Relaxed structures from a DFT study of CH2CNCH2 adsorbed on Si-terminated NiSi2(111)

They can include metastable forms and reference structures, such as a clean host or a free molecule. Learned potentials proposed many of the starting structures, and made any amorphous part.

A slab (C3H4NNi36Si72), relaxed in rev-vdW-DF2 with the first 54 atoms held:
116
Lattice="11.5344 0 0 -5.7672 9.9891 0 0 0 27.5" pbc="T T F"
Si 0 2.22 6
Si 3.845 2.22 6
Si 7.69 2.22 6
Si -1.922 5.55 6
Si 1.922 5.55 6
Si 5.767 5.55 6
Si -3.845 8.879 6
Si 0 8.879 6
Si 3.845 8.879 6
Ni 1.922 1.11 6.785
Ni 5.767 1.11 6.785
Ni 9.612 1.11 6.785
Ni 0 4.44 6.785
Ni 3.845 4.44 6.785
Ni 7.69 4.44 6.785
Ni -1.922 7.769 6.785
Ni 1.922 7.769 6.785
Ni 5.767 7.769 6.785
Si 0 0 7.57
Si 3.845 0 7.57
Si 7.69 0 7.57
Si -1.922 3.33 7.57
Si 1.922 3.33 7.57
Si 5.767 3.33 7.57
Si -3.845 6.659 7.57
Si 0 6.659 7.57
Si 3.845 6.659 7.57
Si 1.922 1.11 9.139
Si 5.767 1.11 9.139
Si 9.612 1.11 9.139
Si 0 4.44 9.139
Si 3.845 4.44 9.139
Si 7.69 4.44 9.139
Si -1.922 7.769 9.139
Si 1.922 7.769 9.139
Si 5.767 7.769 9.139
Ni 0 0 9.924
Ni 3.845 0 9.924
Ni 7.69 0 9.924
Ni -1.922 3.33 9.924
Ni 1.922 3.33 9.924
Ni 5.767 3.33 9.924
Ni -3.845 6.659 9.924
Ni 0 6.659 9.924
Ni 3.845 6.659 9.924
Si 0 2.22 10.709
Si 3.845 2.22 10.709
Si 7.69 2.22 10.709
Si -1.922 5.55 10.709
Si 1.922 5.55 10.709
Si 5.767 5.55 10.709
Si -3.845 8.879 10.709
Si 0 8.879 10.709
Si 3.845 8.879 10.709
Si -1.897 3.311 12.273
Si 1.954 3.311 12.271
Si 5.808 3.318 12.28
Si -3.818 6.636 12.278
Si 0.018 6.622 12.271
Si 3.885 6.635 12.282
Si -5.735 9.973 12.27
Si -1.884 9.97 12.268
Si 1.966 9.977 12.269
Ni 0.052 8.844 13.022
Ni -3.807 8.867 13.049
Ni 0.031 2.203 13.055
Ni 3.882 2.197 13.053
Ni 7.729 2.208 13.085
Ni -1.914 5.512 13.097
Ni 1.947 5.53 13.053
Ni 5.814 5.524 13.094
Ni 3.883 8.862 13.062
Si 1.952 1.099 13.836
Si 5.806 1.07 13.8
Si 3.876 4.416 13.83
Si 1.97 7.742 13.845
Si -1.876 7.751 13.797
Si 5.812 7.752 13.847
Si 9.652 1.092 13.856
Si 0.03 4.416 13.855
Si 7.714 4.406 13.956
Si 0.044 2.199 15.431
Si 3.886 2.176 15.434
Si 1.966 5.519 15.435
Si 0.085 8.826 15.387
Si 3.907 8.849 15.447
Si -3.782 8.904 15.422
Si 7.739 2.203 15.48
Si -1.911 5.512 15.487
Si 5.819 5.529 15.506
Ni 5.817 1.026 16.07
Ni 3.882 4.407 16.114
Ni -1.841 7.773 16.065
Ni 5.841 7.764 16.144
Ni 1.961 1.107 16.154
Ni 9.664 1.087 16.163
Ni 0.029 4.416 16.162
Ni 2.002 7.725 16.161
Ni 7.695 4.404 16.349
Si 5.745 3.201 16.878
Si -1.857 3.281 16.941
Si 1.97 3.32 16.875
Si 3.924 6.618 16.921
Si 0.053 6.657 16.865
Si -3.748 6.751 16.874
Si 1.959 9.947 16.868
Si -5.711 9.964 16.889
Si -1.87 9.957 16.875
C 7.437 4.85 18.394
C -3.454 6.157 18.67
C 5.873 3.132 18.802
H -2.358 6.072 18.756
H 6.401 2.211 19.109
N 6.614 4.297 19.176
H 4.875 3.124 19.266
H 7.656 6.705 19.524

A slab (C3H4NNi36Si72), relaxed in rev-vdW-DF2 with the first 54 atoms held:
116
Lattice="11.5344 0 0 -5.7672 9.9891 0 0 0 27.5" pbc="T T F"
Si 0 2.22 6
Si 3.845 2.22 6
Si 7.69 2.22 6
Si -1.922 5.55 6
Si 1.922 5.55 6
Si 5.767 5.55 6
Si -3.845 8.879 6
Si 0 8.879 6
Si 3.845 8.879 6
Ni 1.922 1.11 6.785
Ni 5.767 1.11 6.785
Ni 9.612 1.11 6.785
Ni 0 4.44 6.785
Ni 3.845 4.44 6.785
Ni 7.69 4.44 6.785
Ni -1.922 7.769 6.785
Ni 1.922 7.769 6.785
Ni 5.767 7.769 6.785
Si 0 0 7.57
Si 3.845 0 7.57
Si 7.69 0 7.57
Si -1.922 3.33 7.57
Si 1.922 3.33 7.57
Si 5.767 3.33 7.57
Si -3.845 6.659 7.57
Si 0 6.659 7.57
Si 3.845 6.659 7.57
Si 1.922 1.11 9.139
Si 5.767 1.11 9.139
Si 9.612 1.11 9.139
Si 0 4.44 9.139
Si 3.845 4.44 9.139
Si 7.69 4.44 9.139
Si -1.922 7.769 9.139
Si 1.922 7.769 9.139
Si 5.767 7.769 9.139
Ni 0 0 9.924
Ni 3.845 0 9.924
Ni 7.69 0 9.924
Ni -1.922 3.33 9.924
Ni 1.922 3.33 9.924
Ni 5.767 3.33 9.924
Ni -3.845 6.659 9.924
Ni 0 6.659 9.924
Ni 3.845 6.659 9.924
Si 0 2.22 10.709
Si 3.845 2.22 10.709
Si 7.69 2.22 10.709
Si -1.922 5.55 10.709
Si 1.922 5.55 10.709
Si 5.767 5.55 10.709
Si -3.845 8.879 10.709
Si 0 8.879 10.709
Si 3.845 8.879 10.709
Si -1.886 3.314 12.273
Si 1.943 3.298 12.263
Si 5.801 3.314 12.273
Si -3.81 6.641 12.274
Si 0.029 6.64 12.268
Si 3.89 6.641 12.278
Si -5.731 9.973 12.291
Si -1.907 9.967 12.263
Si 1.964 9.981 12.279
Ni 3.866 2.193 13.04
Ni 1.958 5.504 13.04
Ni 0.015 8.876 13.04
Ni 0.031 2.21 13.094
Ni 7.729 2.21 13.06
Ni -1.88 5.535 13.058
Ni 5.809 5.529 13.066
Ni -3.804 8.849 13.092
Ni 3.89 8.863 13.087
Si 1.946 7.74 13.716
Si 5.796 1.103 13.813
Si 3.888 4.404 13.814
Si 1.955 1.085 13.867
Si 9.645 1.096 13.877
Si 0.037 4.428 13.891
Si 7.742 4.428 13.855
Si -1.877 7.744 13.889
Si 5.81 7.74 13.88
Si 3.888 2.182 15.413
Si 7.75 2.237 15.444
Si -1.868 5.521 15.439
Si 2.002 5.489 15.394
Si 0.045 8.879 15.395
Si 0.06 2.216 15.486
Si 5.863 5.505 15.453
Si -3.767 8.839 15.485
Si 3.937 8.868 15.49
Ni 1.978 7.732 15.919
Ni 5.82 1.111 16.1
Ni 3.928 4.387 16.101
Ni 1.973 1.075 16.176
Ni 9.661 1.106 16.195
Ni 7.771 4.426 16.176
Ni 0.087 4.468 16.234
Ni -1.801 7.738 16.23
Ni 5.842 7.721 16.199
Si 1.941 9.959 16.84
Si -1.85 3.325 16.92
Si 2.014 3.303 16.908
Si 5.829 3.3 16.891
Si -3.758 6.635 16.927
Si 3.885 6.593 16.853
Si -5.718 9.957 16.938
Si -1.843 9.984 16.907
Si 0.143 6.685 16.985
N 1.551 7.493 17.963
C 2.731 6.724 18.445
C 1.507 8.888 18.375
H 2.43 5.699 18.717
H 3.172 7.217 19.322
C 1.129 9.252 19.604
H 6.884 0.316 19.888
H 0.814 8.518 20.352

A slab (C3H4NNi36Si72), relaxed in rev-vdW-DF2 with the first 54 atoms held:
116
Lattice="11.5344 0 0 -5.7672 9.9891 0 0 0 27.5" pbc="T T F"
Si 0 2.22 6
Si 3.845 2.22 6
Si 7.69 2.22 6
Si -1.922 5.55 6
Si 1.922 5.55 6
Si 5.767 5.55 6
Si -3.845 8.879 6
Si 0 8.879 6
Si 3.845 8.879 6
Ni 1.922 1.11 6.785
Ni 5.767 1.11 6.785
Ni 9.612 1.11 6.785
Ni 0 4.44 6.785
Ni 3.845 4.44 6.785
Ni 7.69 4.44 6.785
Ni -1.922 7.769 6.785
Ni 1.922 7.769 6.785
Ni 5.767 7.769 6.785
Si 0 0 7.57
Si 3.845 0 7.57
Si 7.69 0 7.57
Si -1.922 3.33 7.57
Si 1.922 3.33 7.57
Si 5.767 3.33 7.57
Si -3.845 6.659 7.57
Si 0 6.659 7.57
Si 3.845 6.659 7.57
Si 1.922 1.11 9.139
Si 5.767 1.11 9.139
Si 9.612 1.11 9.139
Si 0 4.44 9.139
Si 3.845 4.44 9.139
Si 7.69 4.44 9.139
Si -1.922 7.769 9.139
Si 1.922 7.769 9.139
Si 5.767 7.769 9.139
Ni 0 0 9.924
Ni 3.845 0 9.924
Ni 7.69 0 9.924
Ni -1.922 3.33 9.924
Ni 1.922 3.33 9.924
Ni 5.767 3.33 9.924
Ni -3.845 6.659 9.924
Ni 0 6.659 9.924
Ni 3.845 6.659 9.924
Si 0 2.22 10.709
Si 3.845 2.22 10.709
Si 7.69 2.22 10.709
Si -1.922 5.55 10.709
Si 1.922 5.55 10.709
Si 5.767 5.55 10.709
Si -3.845 8.879 10.709
Si 0 8.879 10.709
Si 3.845 8.879 10.709
Si -1.889 3.311 12.268
Si 1.954 3.311 12.275
Si 5.798 3.31 12.279
Si -3.811 6.639 12.274
Si 0.036 6.642 12.267
Si 3.878 6.642 12.276
Si -5.737 9.969 12.276
Si -1.891 9.971 12.278
Si 1.957 9.971 12.275
Ni 0.03 2.204 13.061
Ni 3.875 2.202 13.067
Ni 7.73 2.203 13.059
Ni -1.88 5.53 13.057
Ni 1.952 5.53 13.06
Ni 5.805 5.53 13.064
Ni -3.812 8.854 13.059
Ni 0.036 8.854 13.056
Ni 3.878 8.86 13.068
Si 1.953 1.085 13.835
Si 5.805 1.089 13.825
Si 3.881 4.424 13.836
Si 7.732 4.421 13.835
Si -1.884 7.747 13.84
Si 9.649 1.089 13.854
Si 0.039 4.418 13.855
Si 1.959 7.747 13.853
Si 5.8 7.75 13.853
Si 0.054 2.192 15.444
Si 7.756 2.179 15.446
Si -1.863 5.52 15.431
Si 1.975 5.514 15.443
Si -3.807 8.833 15.447
Si 0.074 8.84 15.442
Si 3.891 2.191 15.477
Si 5.825 5.529 15.456
Si 3.896 8.85 15.454
Ni 1.968 1.071 16.13
Ni 5.824 1.073 16.102
Ni 3.899 4.411 16.13
Ni 7.757 4.414 16.129
Ni -1.865 7.734 16.138
Ni 9.669 1.075 16.166
Ni 0.055 4.409 16.169
Ni 1.983 7.734 16.166
Ni 5.817 7.737 16.168
Si -1.876 3.304 16.878
Si 1.987 3.29 16.91
Si 5.839 3.303 16.87
Si -3.782 6.624 16.898
Si 0.047 6.633 16.879
Si 3.894 6.619 16.888
Si -1.873 9.947 16.867
Si -5.712 9.963 16.889
Si 1.946 9.974 16.915
C 5.855 3.311 18.846
C -1.897 9.983 18.896
C 4.514 1.204 19.217
H 6.891 3.186 19.202
H 5.452 4.257 19.238
H -1.311 9.117 19.241
N 5.08 2.221 19.33
H -2.935 9.931 19.253

A slab (C3H4NNi36Si72), relaxed in rev-vdW-DF2 with the first 54 atoms held:
116
Lattice="11.5344 0 0 -5.7672 9.9891 0 0 0 27.5" pbc="T T F"
Si 0 2.22 6
Si 3.845 2.22 6
Si 7.69 2.22 6
Si -1.922 5.55 6
Si 1.922 5.55 6
Si 5.767 5.55 6
Si -3.845 8.879 6
Si 0 8.879 6
Si 3.845 8.879 6
Ni 1.922 1.11 6.785
Ni 5.767 1.11 6.785
Ni 9.612 1.11 6.785
Ni 0 4.44 6.785
Ni 3.845 4.44 6.785
Ni 7.69 4.44 6.785
Ni -1.922 7.769 6.785
Ni 1.922 7.769 6.785
Ni 5.767 7.769 6.785
Si 0 0 7.57
Si 3.845 0 7.57
Si 7.69 0 7.57
Si -1.922 3.33 7.57
Si 1.922 3.33 7.57
Si 5.767 3.33 7.57
Si -3.845 6.659 7.57
Si 0 6.659 7.57
Si 3.845 6.659 7.57
Si 1.922 1.11 9.139
Si 5.767 1.11 9.139
Si 9.612 1.11 9.139
Si 0 4.44 9.139
Si 3.845 4.44 9.139
Si 7.69 4.44 9.139
Si -1.922 7.769 9.139
Si 1.922 7.769 9.139
Si 5.767 7.769 9.139
Ni 0 0 9.924
Ni 3.845 0 9.924
Ni 7.69 0 9.924
Ni -1.922 3.33 9.924
Ni 1.922 3.33 9.924
Ni 5.767 3.33 9.924
Ni -3.845 6.659 9.924
Ni 0 6.659 9.924
Ni 3.845 6.659 9.924
Si 0 2.22 10.709
Si 3.845 2.22 10.709
Si 7.69 2.22 10.709
Si -1.922 5.55 10.709
Si 1.922 5.55 10.709
Si 5.767 5.55 10.709
Si -3.845 8.879 10.709
Si 0 8.879 10.709
Si 3.845 8.879 10.709
Si -1.887 3.313 12.263
Si 1.949 3.332 12.272
Si 5.794 3.323 12.274
Si -3.809 6.638 12.276
Si 0.041 6.632 12.281
Si 3.881 6.644 12.278
Si -5.737 9.971 12.277
Si -1.898 9.965 12.281
Si 1.96 9.959 12.28
Ni 0.032 2.214 13.044
Ni 3.854 2.219 13.049
Ni 7.736 2.209 13.049
Ni -1.88 5.514 13.058
Ni 1.968 5.541 13.096
Ni 5.805 5.529 13.058
Ni 0.036 8.839 13.071
Ni -3.814 8.855 13.058
Ni 3.88 8.858 13.061
Si 5.793 1.097 13.678
Si 1.943 1.09 13.826
Si 9.657 1.091 13.831
Si -1.894 7.728 13.84
Si 0.049 4.42 13.874
Si 3.891 4.423 13.887
Si 7.73 4.421 13.855
Si 5.798 7.742 13.859
Si 1.968 7.758 13.9
Si 0.046 2.195 15.422
Si 7.726 2.177 15.427
Si -1.856 5.479 15.44
Si 5.835 5.538 15.447
Si -3.806 8.827 15.449
Si 3.874 2.209 15.466
Si 2.007 5.53 15.494
Si 0.056 8.808 15.492
Si 3.914 8.84 15.463
Ni 5.77 1.049 15.876
Ni 1.941 1.073 16.108
Ni 9.664 1.079 16.119
Ni -1.88 7.674 16.128
Ni 0.089 4.401 16.188
Ni 3.946 4.409 16.209
Ni 7.747 4.386 16.161
Ni 5.827 7.735 16.176
Ni 1.992 7.766 16.226
Si -1.911 9.907 16.841
Si 7.681 0.067 16.921
Si -1.856 3.289 16.879
Si 2.019 3.261 16.925
Si -3.794 6.599 16.893
Si 0.052 6.628 16.921
Si 3.913 6.631 16.933
Si -5.729 9.97 16.886
Si 5.867 3.239 16.956
C 5.863 1.84 18.299
C 7.077 0.969 18.576
N 4.638 1.556 18.637
C 4.191 0.217 18.762
H 7.94 1.591 18.862
H -0.848 9.447 19.111
H 3.244 0.137 19.313
H 6.879 0.254 19.391

A slab (C3H4NNi36Si72), relaxed in rev-vdW-DF2 with the first 54 atoms held:
116
Lattice="11.5344 0 0 -5.7672 9.9891 0 0 0 27.5" pbc="T T F"
Si 0 2.22 6
Si 3.845 2.22 6
Si 7.69 2.22 6
Si -1.922 5.55 6
Si 1.922 5.55 6
Si 5.767 5.55 6
Si -3.845 8.879 6
Si 0 8.879 6
Si 3.845 8.879 6
Ni 1.922 1.11 6.785
Ni 5.767 1.11 6.785
Ni 9.612 1.11 6.785
Ni 0 4.44 6.785
Ni 3.845 4.44 6.785
Ni 7.69 4.44 6.785
Ni -1.922 7.769 6.785
Ni 1.922 7.769 6.785
Ni 5.767 7.769 6.785
Si 0 0 7.57
Si 3.845 0 7.57
Si 7.69 0 7.57
Si -1.922 3.33 7.57
Si 1.922 3.33 7.57
Si 5.767 3.33 7.57
Si -3.845 6.659 7.57
Si 0 6.659 7.57
Si 3.845 6.659 7.57
Si 1.922 1.11 9.139
Si 5.767 1.11 9.139
Si 9.612 1.11 9.139
Si 0 4.44 9.139
Si 3.845 4.44 9.139
Si 7.69 4.44 9.139
Si -1.922 7.769 9.139
Si 1.922 7.769 9.139
Si 5.767 7.769 9.139
Ni 0 0 9.924
Ni 3.845 0 9.924
Ni 7.69 0 9.924
Ni -1.922 3.33 9.924
Ni 1.922 3.33 9.924
Ni 5.767 3.33 9.924
Ni -3.845 6.659 9.924
Ni 0 6.659 9.924
Ni 3.845 6.659 9.924
Si 0 2.22 10.709
Si 3.845 2.22 10.709
Si 7.69 2.22 10.709
Si -1.922 5.55 10.709
Si 1.922 5.55 10.709
Si 5.767 5.55 10.709
Si -3.845 8.879 10.709
Si 0 8.879 10.709
Si 3.845 8.879 10.709
Si -1.886 3.347 12.276
Si 1.943 3.314 12.267
Si 5.811 3.321 12.276
Si 0.014 6.642 12.275
Si -3.809 6.65 12.288
Si 3.878 6.655 12.287
Si -1.895 9.935 12.271
Si -5.735 9.974 12.28
Si 1.961 9.972 12.279
Ni 0.025 2.218 13.046
Ni 3.871 2.164 13.002
Ni 7.746 2.224 13.031
Ni 1.931 5.537 13.047
Ni 5.814 5.543 13.066
Ni -1.897 5.557 13.132
Ni 0.034 8.843 13.057
Ni -3.817 8.857 13.081
Ni 3.884 8.87 13.062
Si 3.874 4.412 13.702
Si 1.94 1.089 13.832
Si 5.821 1.086 13.761
Si 9.654 1.099 13.854
Si 0.025 4.431 13.897
Si 7.722 4.423 13.913
Si 1.962 7.748 13.863
Si 5.801 7.751 13.898
Si -1.89 7.786 13.954
Si 3.938 2.116 15.333
Si 0.035 2.214 15.424
Si 7.815 2.211 15.415
Si 1.987 5.52 15.43
Si 5.827 5.539 15.484
Si -1.865 5.588 15.542
Si 0.082 8.834 15.47
Si -3.801 8.883 15.508
Si 3.91 8.882 15.461
Ni 3.925 4.336 15.921
Ni 5.926 1.064 16.003
Ni 1.97 1.14 16.122
Ni 9.695 1.105 16.169
Ni 0.079 4.44 16.224
Ni 7.731 4.42 16.243
Ni 2.023 7.717 16.163
Ni 5.795 7.741 16.21
Ni -1.867 7.852 16.291
Si 0.077 0.002 16.922
Si 5.753 3.189 16.887
Si -1.857 3.309 16.922
Si 3.886 6.517 16.947
Si 1.997 9.956 16.893
Si 2.006 3.306 16.959
Si -3.8 6.669 16.965
Si 0.078 6.685 16.96
Si 3.96 0.283 17.094
C 3.542 3.89 17.912
N 4.575 2.938 18.273
C 3.657 5.299 18.496
C 4.24 1.582 18.685
H 2.746 5.616 19.032
H 4.511 5.36 19.189
H 5.078 1.165 19.265
H 3.324 1.593 19.297
